Relaxed structures: Im-3m Na(110) on P63/mmc Zr(10-11)

8 cells of Na(110) on 5 of Zr(10-11), with [1-1-2] along [4-51-3]; the film is strained by −1.0% and −3.3% in the plane and +2.3% along its normal. The learned potential PET-MAD placed the film on the substrate, for up to three pairs of terminations. DFT then relaxed up to 6 Å on each side of the interface, with the rest of the substrate held and the rest of the film rigid, and the same atoms of each slab alone.

The interface (Na32Zr50), relaxed in r2SCAN+rVV10:
82
Lattice="-8.0908 -5.8546 0 8.0908 -5.8546 0 0 0 35.84" pbc="T T F"
Zr -0.006 -10.428 7.021
Zr -4.861 -4.574 7.021
Zr -1.624 -4.574 7.021
Zr 1.612 -4.574 7.021
Zr 4.848 -4.574 7.021
Zr -3.246 -7.198 7.409
Zr -0.01 -7.198 7.409
Zr 3.226 -7.198 7.409
Zr -1.628 -1.343 7.409
Zr 1.608 -1.343 7.409
Zr -1.61 -9.186 9.292
Zr 1.626 -9.186 9.292
Zr -3.228 -3.331 9.292
Zr 0.008 -3.331 9.292
Zr 3.244 -3.331 9.292
Zr -4.856 -6.021 9.783
Zr -1.62 -6.021 9.783
Zr 1.617 -6.021 9.783
Zr 4.853 -6.021 9.783
Zr -0.002 -0.166 9.783
Zr -3.236 -7.857 11.815
Zr 0 -7.857 11.815
Zr 3.236 -7.857 11.815
Zr -1.618 -2.002 11.815
Zr 1.618 -2.002 11.815
Zr -6.473 -4.706 12.225
Zr -3.236 -4.706 12.225
Zr 0 -4.706 12.225
Zr 3.236 -4.706 12.225
Zr 6.473 -4.706 12.225
Zr -4.855 -6.484 14.295
Zr -1.619 -6.488 14.298
Zr 1.618 -6.487 14.295
Zr 4.857 -6.488 14.298
Zr 0.001 -0.63 14.296
Zr -3.241 -9.198 14.71
Zr -0.001 -9.197 14.706
Zr 3.245 -9.197 14.707
Zr -1.608 -3.345 14.711
Zr 1.62 -3.341 14.715
Zr -0.001 -5.262 16.721
Zr 3.241 -5.26 16.717
Zr -6.47 -5.241 16.717
Zr -3.229 -5.247 16.716
Zr 6.469 -5.245 16.716
Zr -1.627 -7.971 17.042
Zr 1.623 -7.982 17.034
Zr 4.872 -7.967 17.044
Zr -4.855 -7.941 17.045
Zr 0.008 -2.083 17.046
Na -0.165 -9.577 19.761
Na -4.62 -3.721 19.766
Na 4.086 -3.745 19.84
Na -6.423 -6.764 19.942
Na 5.796 -6.566 19.929
Na -2.457 -6.533 19.922
Na 1.676 -6.273 19.858
Na -0.704 -3.744 19.871
Na 1.68 -3.617 22.863
Na -2.32 -9.474 22.981
Na 1.669 -9.475 22.979
Na -4.393 -6.561 22.998
Na -0.354 -6.537 22.957
Na 3.701 -6.54 22.961
Na -2.428 -3.619 22.98
Na -0.351 -0.709 23
Na -0.349 -9.489 25.886
Na -6.417 -6.562 25.886
Na -2.371 -6.562 25.886
Na 1.674 -6.562 25.886
Na 5.719 -6.562 25.886
Na -4.394 -3.635 25.886
Na -0.349 -3.635 25.886
Na 3.697 -3.635 25.886
Na -2.368 -9.483 28.842
Na 1.677 -9.483 28.842
Na -4.391 -6.556 28.842
Na -0.346 -6.556 28.842
Na 3.7 -6.556 28.842
Na -2.368 -3.628 28.842
Na 1.677 -3.629 28.842
Na -0.346 -0.701 28.842

The strained slab of Im-3m Na(110) alone (Na32), relaxed in r2SCAN+rVV10:
32
Lattice="-8.0908 -5.8546 0 8.0908 -5.8546 0 0 0 22.4" pbc="T T F"
Na -0.337 -9.474 6.754
Na -6.405 -6.547 6.754
Na -2.36 -6.547 6.754
Na 1.686 -6.547 6.754
Na 5.731 -6.547 6.754
Na -4.382 -3.619 6.754
Na -0.337 -3.619 6.754
Na 3.709 -3.619 6.754
Na -2.363 -9.477 9.708
Na 1.682 -9.477 9.708
Na -4.386 -6.55 9.708
Na -0.34 -6.55 9.708
Na 3.705 -6.55 9.708
Na -2.363 -3.623 9.708
Na 1.682 -3.623 9.708
Na -0.34 -0.695 9.708
Na -0.339 -9.488 12.69
Na -6.407 -6.561 12.69
Na -2.362 -6.561 12.69
Na 1.683 -6.561 12.69
Na 5.729 -6.561 12.69
Na -4.385 -3.634 12.69
Na -0.339 -3.634 12.69
Na 3.706 -3.634 12.69
Na -2.359 -9.482 15.646
Na 1.686 -9.482 15.646
Na -4.382 -6.555 15.646
Na -0.336 -6.555 15.646
Na 3.709 -6.555 15.646
Na -2.359 -3.628 15.646
Na 1.687 -3.628 15.646
Na -0.336 -0.701 15.646
